Relaxed surfaces of Mn2C (P-31m)

Miller indices refer to the conventional cell with roughly a = 4.9 Å, c = 4.5 Å. A slab's termination, or an adsorbate's site, needn't be the most stable one. Unless it was free, the lattice is the bulk crystal's, which may come from another functional.

A (11-21) slab (15 C and 30 Mn atoms, net moment 66.6 μB), relaxed in RPBE with the first 18 atoms held:
45
Lattice="6.5768 0 0 1.1688 6.4721 0 0 0 24.0616" pbc="T T F"
C 6.577 5.495 10.524
Mn 4.949 2.258 11.405
Mn 3.101 4.469 11.405
Mn 0.175 0.146 11.459
C 6.894 2.097 11.59
C 3.288 6.411 11.59
Mn 2.262 1.89 11.721
Mn 7.081 4.039 11.775
Mn 5.233 6.251 11.775
C 3.605 3.013 12.656
Mn 6.706 1.986 13.538
Mn 3.146 6.247 13.538
Mn 4.949 4.135 13.591
C 6.894 3.928 13.723
C 5.091 6.086 13.723
Mn 4.11 1.556 13.907
Mn 2.262 3.768 13.907
Mn 7.036 5.879 13.854
Mn 6.216 5.194 7.136
C 5.147 0.654 7.157
Mn 3.199 0.78 7.173
Mn 1.337 3.01 7.173
C 1.558 4.949 7.157
Mn 5.299 2.544 7.515
Mn 3.446 4.763 7.515
Mn 0.436 0.364 7.599
C 1.809 1.511 8.401
Mn 4.939 0.474 9.249
Mn 1.344 4.776 9.249
Mn 3.169 2.648 9.308
C 5.105 2.42 9.468
C 3.289 4.594 9.468
Mn 5.24 4.379 9.567
Mn 2.32 0.059 9.652
Mn 0.47 2.272 9.652
C 0.634 0.53 14.789
Mn 2.008 1.678 15.603
Mn 6.789 3.774 15.659
Mn 4.921 6.01 15.659
Mn 5.853 1.31 16.013
C 3.889 1.404 16.02
Mn 3.968 3.315 15.967
C 2.072 3.577 16.02
Mn 2.329 5.527 16.013
C 5.317 4.443 16.557

A (11-21) slab (15 C and 30 Mn atoms, net moment 67 μB), relaxed in RPBE with the first 26 atoms held:
45
Lattice="6.5768 0 0 1.1688 6.4721 0 0 0 24.0616" pbc="T T F"
C 5.147 0.654 5.907
Mn 3.199 0.78 5.923
Mn 1.337 3.01 5.923
C 1.558 4.949 5.907
Mn 6.216 5.194 5.886
Mn 0.436 0.364 6.349
Mn 5.299 2.544 6.265
Mn 3.446 4.763 6.265
C 1.809 1.511 7.151
Mn 4.939 0.474 7.999
Mn 1.344 4.776 7.999
Mn 3.169 2.648 8.058
C 5.105 2.42 8.218
C 3.289 4.594 8.218
Mn 5.24 4.379 8.317
Mn 2.32 0.059 8.402
Mn 0.47 2.272 8.402
C 6.577 5.495 9.274
Mn 0.175 0.146 10.209
Mn 4.949 2.258 10.155
Mn 3.101 4.469 10.155
C 6.894 2.097 10.34
C 3.288 6.411 10.34
Mn 2.262 1.89 10.471
Mn 7.081 4.039 10.525
Mn 5.233 6.251 10.525
C 3.601 3.009 11.402
Mn 6.688 1.974 12.27
Mn 4.949 4.136 12.313
Mn 3.131 6.231 12.27
C 6.906 3.912 12.474
C 5.077 6.101 12.474
Mn 7.021 5.866 12.618
Mn 4.076 1.577 12.697
Mn 2.276 3.731 12.697
C 0.623 0.52 13.53
Mn 1.999 1.67 14.32
Mn 6.773 3.753 14.406
Mn 4.897 5.998 14.406
Mn 5.838 1.3 14.75
Mn 2.317 5.514 14.75
C 3.865 1.377 14.799
Mn 3.95 3.301 14.837
C 2.042 3.559 14.799
C 5.336 4.459 15.314

A (11-21) slab with H added as an adsorbate (15 C, 1 H and 30 Mn atoms, net moment 67 μB), relaxed in RPBE with the first 26 atoms held:
46
Lattice="6.5768 0 0 1.1688 6.4721 0 0 0 24.0616" pbc="T T F"
C 5.147 0.654 5.907
Mn 3.199 0.78 5.923
Mn 1.337 3.01 5.923
C 1.558 4.949 5.907
Mn 6.216 5.194 5.886
Mn 0.436 0.364 6.349
Mn 5.299 2.544 6.265
Mn 3.446 4.763 6.265
C 1.809 1.511 7.151
Mn 4.939 0.474 7.999
Mn 1.344 4.776 7.999
Mn 3.169 2.648 8.058
C 5.105 2.42 8.218
C 3.289 4.594 8.218
Mn 5.24 4.379 8.317
Mn 2.32 0.059 8.402
Mn 0.47 2.272 8.402
C 6.577 5.495 9.274
Mn 0.175 0.146 10.209
Mn 4.949 2.258 10.155
Mn 3.101 4.469 10.155
C 6.894 2.097 10.34
C 3.288 6.411 10.34
Mn 2.262 1.89 10.471
Mn 7.081 4.039 10.525
Mn 5.233 6.251 10.525
C 3.609 3.015 11.4
Mn 6.686 1.985 12.269
Mn 4.943 4.13 12.347
Mn 3.141 6.227 12.269
C 6.881 3.916 12.475
C 5.076 6.076 12.475
Mn 7.018 5.864 12.622
Mn 4.087 1.555 12.664
Mn 2.257 3.745 12.664
C 0.637 0.533 13.515
Mn 2.022 1.689 14.301
Mn 6.758 3.793 14.443
Mn 4.933 5.977 14.443
Mn 5.848 1.301 14.732
C 3.889 1.399 14.743
Mn 3.999 3.341 14.736
C 2.068 3.579 14.743
Mn 2.32 5.523 14.732
C 5.344 4.465 15.604
H 5.471 4.571 16.696

A (11-21) slab with H added as an adsorbate (15 C, 1 H and 30 Mn atoms, net moment 65.9 μB), relaxed in RPBE with the first 19 atoms held:
46
Lattice="6.5768 0 0 1.1688 6.4721 0 0 0 24.0616" pbc="T T F"
C 5.317 4.443 6.255
Mn 5.853 1.31 6.799
C 3.889 1.404 6.791
Mn 3.968 3.315 6.845
C 2.072 3.577 6.791
Mn 2.329 5.527 6.799
Mn 2.008 1.678 7.208
Mn 6.789 3.774 7.153
Mn 4.921 6.01 7.153
C 0.634 0.53 8.022
Mn 4.11 1.556 8.904
Mn 2.262 3.768 8.904
Mn 7.036 5.879 8.958
C 6.894 3.928 9.089
C 5.091 6.086 9.089
Mn 4.949 4.135 9.22
Mn 6.706 1.986 9.274
Mn 3.146 6.247 9.274
C 3.605 3.013 10.155
Mn 7.092 4.048 11.035
Mn 5.244 6.259 11.035
Mn 2.259 1.888 11.071
C 6.894 2.104 11.212
C 3.295 6.41 11.212
Mn 0.182 0.152 11.358
Mn 4.952 2.262 11.41
Mn 3.106 4.471 11.41
C 6.582 5.5 12.285
Mn 2.324 0.065 13.153
Mn 0.477 2.276 13.153
Mn 5.241 4.379 13.209
C 5.116 2.43 13.349
C 3.3 4.603 13.349
Mn 3.174 2.652 13.495
Mn 4.935 0.48 13.561
Mn 1.349 4.771 13.561
C 1.81 1.512 14.405
Mn 0.435 0.363 15.213
Mn 5.298 2.564 15.311
Mn 3.465 4.758 15.311
C 5.141 0.65 15.646
Mn 3.195 0.804 15.64
Mn 1.359 3.001 15.64
C 1.553 4.943 15.646
Mn 6.215 5.194 15.636
H 4.946 4.133 16.288

A (11-21) slab with H added as an adsorbate (15 C, 1 H and 30 Mn atoms, net moment 66.4 μB), relaxed in RPBE with the first 19 atoms held:
46
Lattice="6.5768 0 0 1.1688 6.4721 0 0 0 24.0616" pbc="T T F"
C 5.317 4.443 6.255
Mn 5.853 1.31 6.799
C 3.889 1.404 6.791
Mn 3.968 3.315 6.845
C 2.072 3.577 6.791
Mn 2.329 5.527 6.799
Mn 2.008 1.678 7.208
Mn 6.789 3.774 7.153
Mn 4.921 6.01 7.153
C 0.634 0.53 8.022
Mn 4.11 1.556 8.904
Mn 2.262 3.768 8.904
Mn 7.036 5.879 8.958
C 6.894 3.928 9.089
C 5.091 6.086 9.089
Mn 4.949 4.135 9.22
Mn 6.706 1.986 9.274
Mn 3.146 6.247 9.274
C 3.605 3.013 10.155
Mn 7.085 4.051 11.038
Mn 5.245 6.258 11.039
Mn 2.259 1.889 11.072
C 6.89 2.104 11.21
C 3.296 6.411 11.211
Mn 0.183 0.152 11.357
Mn 4.946 2.257 11.419
Mn 3.109 4.472 11.41
C 6.582 5.506 12.293
Mn 0.486 2.276 13.147
Mn 2.326 0.074 13.156
Mn 5.249 4.377 13.236
C 3.299 4.602 13.339
C 5.117 2.416 13.355
Mn 3.179 2.652 13.524
Mn 4.946 0.47 13.583
Mn 1.353 4.778 13.558
C 1.819 1.528 14.427
Mn 0.448 0.369 15.207
Mn 5.317 2.522 15.3
Mn 3.464 4.765 15.285
Mn 1.319 3.021 15.637
C 1.596 4.965 15.642
C 5.147 0.642 15.66
Mn 3.203 0.786 15.654
Mn 6.252 5.185 15.712
H 6.273 3.503 16.451

A (11-21) slab (15 C and 30 Mn atoms, net moment 66.6 μB), relaxed in RPBE with the first 19 atoms held:
45
Lattice="6.5768 0 0 1.1688 6.4721 0 0 0 24.0616" pbc="T T F"
C 5.317 4.443 6.255
Mn 5.853 1.31 6.799
C 3.889 1.404 6.791
Mn 3.968 3.315 6.845
C 2.072 3.577 6.791
Mn 2.329 5.527 6.799
Mn 2.008 1.678 7.208
Mn 6.789 3.774 7.153
Mn 4.921 6.01 7.153
C 0.634 0.53 8.022
Mn 4.11 1.556 8.904
Mn 2.262 3.768 8.904
Mn 7.036 5.879 8.958
C 6.894 3.928 9.089
C 5.091 6.086 9.089
Mn 4.949 4.135 9.22
Mn 6.706 1.986 9.274
Mn 3.146 6.247 9.274
C 3.605 3.013 10.155
Mn 7.088 4.049 11.039
Mn 5.244 6.255 11.039
Mn 2.26 1.888 11.075
C 6.894 2.104 11.211
C 3.295 6.41 11.211
Mn 0.181 0.151 11.358
Mn 4.952 2.261 11.409
Mn 3.105 4.471 11.409
C 6.581 5.499 12.289
Mn 2.324 0.067 13.152
Mn 0.479 2.276 13.152
Mn 5.244 4.382 13.245
C 5.112 2.423 13.343
C 3.293 4.601 13.343
Mn 3.174 2.653 13.502
Mn 4.948 0.477 13.567
Mn 1.349 4.784 13.567
C 1.815 1.517 14.407
Mn 0.446 0.372 15.216
Mn 5.308 2.551 15.293
Mn 3.453 4.77 15.293
Mn 3.208 0.789 15.634
Mn 1.346 3.017 15.634
C 5.155 0.662 15.658
C 1.567 4.956 15.658
Mn 6.223 5.2 15.688
